Relaxed crystal structures

La2Ti2O7 (P21), relaxed in r2SCAN+rVV10:
{"group": "P2_1", "cell": {"a": 7.782, "b": 5.54, "c": 12.992, "beta": 98.63}, "sites": [["La", "2a", 0.1477, 0, 0.084], ["La", "2a", 0.2263, 0.5857, 0.4015], ["La", "2a", 0.2791, 0.0913, 0.6147], ["La", "2a", 0.3504, 0.5408, 0.8904], ["Ti", "2a", 0.0317, 0.5802, 0.6191], ["Ti", "2a", 0.0783, 0.0509, 0.8234], ["Ti", "2a", 0.4171, 0.5474, 0.1734], ["Ti", "2a", 0.4724, 0.0814, 0.3793], ["O", "2a", 0.0318, 0.3232, 0.5172], ["O", "2a", 0.0304, 0.8902, 0.6864], ["O", "2a", 0.0875, 0.7897, 0.9089], ["O", "2a", 0.1025, 0.38, 0.7272], ["O", "2a", 0.1211, 0.2716, 0.9313], ["O", "2a", 0.1741, 0.6265, 0.1954], ["O", "2a", 0.2233, 0.0467, 0.3923], ["O", "2a", 0.2734, 0.6529, 0.5936], ["O", "2a", 0.3274, 0.0175, 0.809], ["O", "2a", 0.3838, 0.2769, 0.1004], ["O", "2a", 0.4024, 0.7629, 0.0605], ["O", "2a", 0.4385, 0.3944, 0.3148], ["O", "2a", 0.4773, 0.3226, 0.519], ["O", "2a", 0.4883, 0.8858, 0.2698]]}

SrLa2WO7 (P21/c), relaxed in r2SCAN+rVV10:
{"group": "P2_1/c", "cell": {"a": 8.806, "b": 5.751, "c": 12.635, "beta": 105.21}, "sites": [["Sr", "4e", 0.0133, 0.0122, 0.3661], ["La", "4e", 0.2995, 0.5148, 0.4167], ["La", "4e", 0.4299, 0.0128, 0.6312], ["W", "4e", 0.2112, 0.0355, 0.1631], ["O", "4e", 0.002, 0.5489, 0.3353], ["O", "4e", 0.1793, 0.2438, 0.0352], ["O", "4e", 0.1917, 0.7303, 0.5721], ["O", "4e", 0.2415, 0.1614, 0.7406], ["O", "4e", 0.2602, 0.6177, 0.8014], ["O", "4e", 0.4361, 0.0475, 0.1759], ["O", "4e", 0.4944, 0.2395, 0.4899]]}

SrLa2WO7 (P21/c), relaxed in r2SCAN+rVV10:
{"group": "P2_1/n", "cell": {"a": 12.105, "b": 7.02, "c": 7.543, "beta": 91.9}, "sites": [["Sr", "4e", -0.0106, 0.5658, 0.2169], ["La", "4e", 0.2735, 0.2821, 0.895], ["La", "4e", 0.2553, 0.7879, 1.1095], ["W", "4e", 0.026, 0.0372, 0.2085], ["O", "4e", 0.9638, 0.1672, 0.0052], ["O", "4e", 0.1759, 0.1048, 0.1313], ["O", "4e", 0.8947, 0.9279, 0.2684], ["O", "4e", 0.025, 0.2423, 0.3542], ["O", "4e", 0.1063, 0.8394, 0.3315], ["O", "4e", 0.1655, 0.4997, 1.0463], ["O", "4e", 0.3148, -0.0464, 0.8602]]}

La3SbO7 (Cmcm), relaxed in r2SCAN+rVV10:
{"group": "Cmcm", "cell": {"a": 11.173, "b": 7.568, "c": 7.731}, "sites": [["La", "4a", 0, 0, 0], ["La", "8g", 0.227, 0.2996, 0.25], ["Sb", "4b", 0, 0.5, 0], ["O", "4c", 0, 0.4217, 0.25], ["O", "8g", 0.1302, 0.0253, 0.25], ["O", "16h", 0.1245, 0.3166, 0.5364]]}

CaLa2WO7 (P21/c), relaxed in r2SCAN+rVV10:
{"group": "P2_1/c", "cell": {"a": 8.766, "b": 5.75, "c": 12.407, "beta": 105.13}, "sites": [["Ca", "4e", 0.0034, 0.0064, 0.3648], ["La", "4e", 0.2928, 0.5147, 0.4201], ["La", "4e", 0.4258, 0.0103, 0.6289], ["W", "4e", 0.2064, 0.0482, 0.1702], ["O", "4e", 0.0056, 0.5875, 0.326], ["O", "4e", 0.1692, 0.2518, 0.0324], ["O", "4e", 0.1829, 0.7211, 0.582], ["O", "4e", 0.2406, 0.1348, 0.7386], ["O", "4e", 0.2532, 0.5854, 0.8131], ["O", "4e", 0.4295, 0.0583, 0.1783], ["O", "4e", 0.4955, 0.2445, 0.4897]]}
